Relaxed structures from a DFT study of gaseous n-C3F7I; name: heptafluoro-1-iodopropane

They can include metastable forms and fragments. An ion may have rearranged or come apart. Learned potentials proposed many of the starting structures.

The neutral form of the molecule with SMILES FC(F)(F)C(F)(F)C(F)(F)I (3 C, 7 F and 1 I atoms, singlet), relaxed in ωB97X-D3(BJ):
11
pbc="F F F"
F -1.755 0.489 1.02
C -1.373 0.117 -0.2
F -1.393 1.178 -1.004
F -2.24 -0.785 -0.662
C 0.046 -0.529 -0.167
F 0.336 -0.925 -1.419
F -0.021 -1.606 0.634
C 1.185 0.398 0.338
F 1.259 1.477 -0.455
F 0.9 0.81 1.582
I 3.056 -0.623 0.334

The cation of the molecule with SMILES FC(F)(F)C(F)(F)C(F)(F)I (3 C, 7 F and 1 I atoms, charge +1, doublet), relaxed in ωB97X-D3(BJ):
11
pbc="F F F"
F -1.731 0.662 0.904
C -1.408 0.11 -0.262
F -1.388 1.038 -1.208
F -2.265 -0.841 -0.573
C 0.016 -0.527 -0.127
F 0.455 -0.925 -1.338
F -0.026 -1.572 0.696
C 1.08 0.468 0.42
F 1.158 1.586 -0.236
F 1.05 0.655 1.706
I 3.06 -0.655 0.018

The anion of the molecule with SMILES FC(F)(F)C(F)(F)C(F)(F)I (3 C, 7 F and 1 I atoms, charge -1, doublet), relaxed in ωB97X-D3(BJ):
11
pbc="F F F"
F -1.849 0.487 1.003
C -1.429 0.107 -0.209
F -1.5 1.164 -1.026
F -2.297 -0.815 -0.667
C 0.015 -0.477 -0.157
F 0.296 -0.868 -1.423
F -0.061 -1.573 0.634
C 1.128 0.433 0.349
F 1.2 1.544 -0.428
F 0.852 0.833 1.616
I 3.644 -0.836 0.308

The neutral form of the molecule with SMILES F[C](I)C(F)(F)C(F)(F)F (3 C, 6 F and 1 I atoms, doublet), relaxed in ωB97X-D3(BJ):
10
pbc="F F F"
F -1.833 -1.165 -0.381
C -1.441 0.067 -0.077
I -2.141 1.581 -1.243
C -0.116 0.13 0.636
F 0.079 1.377 1.112
F -0.133 -0.738 1.674
C 1.122 -0.233 -0.234
F 1.248 0.639 -1.238
F 0.983 -1.456 -0.748
F 2.233 -0.201 0.5

The cation of the molecule with SMILES F[C](I)C(F)(F)C(F)(F)F (3 C, 6 F and 1 I atoms, charge +1, singlet), relaxed in ωB97X-D3(BJ):
10
pbc="F F F"
F 1.558 1.484 -0.271
C 1.314 0.248 -0.367
I 2.314 -0.886 -1.617
C 0.182 -0.261 0.562
F 0.336 0.336 1.741
F 0.297 -1.582 0.681
C -1.221 0.092 -0.047
F -1.313 -0.492 -1.243
F -2.161 -0.348 0.754
F -1.306 1.409 -0.194

The anion of the molecule with SMILES F[C](I)C(F)(F)C(F)(F)F (3 C, 6 F and 1 I atoms, charge -1, singlet), relaxed in ωB97X-D3(BJ):
10
pbc="F F F"
F 1.365 1.301 -0.919
C 1.234 -0.096 -0.739
I 3.133 -0.696 0.223
C 0.189 -0.24 0.338
F 0.317 0.528 1.49
F 0.106 -1.534 0.762
C -1.239 0.108 -0.179
F -1.604 -0.672 -1.204
F -2.154 -0.082 0.799
F -1.348 1.383 -0.571

The neutral form of the molecule with SMILES F[C](C(F)(F)F)C(F)(F)I (3 C, 6 F and 1 I atoms, doublet), relaxed in ωB97X-D3(BJ):
10
pbc="F F F"
F 0.144 -0.841 -1.625
C -0.058 -0.028 -0.603
C 1.205 0.609 -0.083
F 2.146 -0.317 0.165
F 0.976 1.288 1.041
F 1.709 1.451 -0.997
C -1.275 -0.316 0.205
F -2.274 -0.7 -0.606
F -1.673 0.767 0.889
I -0.9 -1.916 1.614

The anion of the molecule with SMILES F[C](C(F)(F)F)C(F)(F)I (3 C, 6 F and 1 I atoms, charge -1, singlet), relaxed in ωB97X-D3(BJ):
10
pbc="F F F"
F 0.053 -0.355 -1.852
C 0.065 0.136 -0.599
C -1.305 0.361 -0.046
F -1.284 0.809 1.211
F -1.969 1.286 -0.791
F -2.048 -0.751 -0.088
C 1.225 0.327 0.015
F 1.37 0.839 1.205
F 2.37 0.116 -0.579
I 1.524 -2.769 1.524
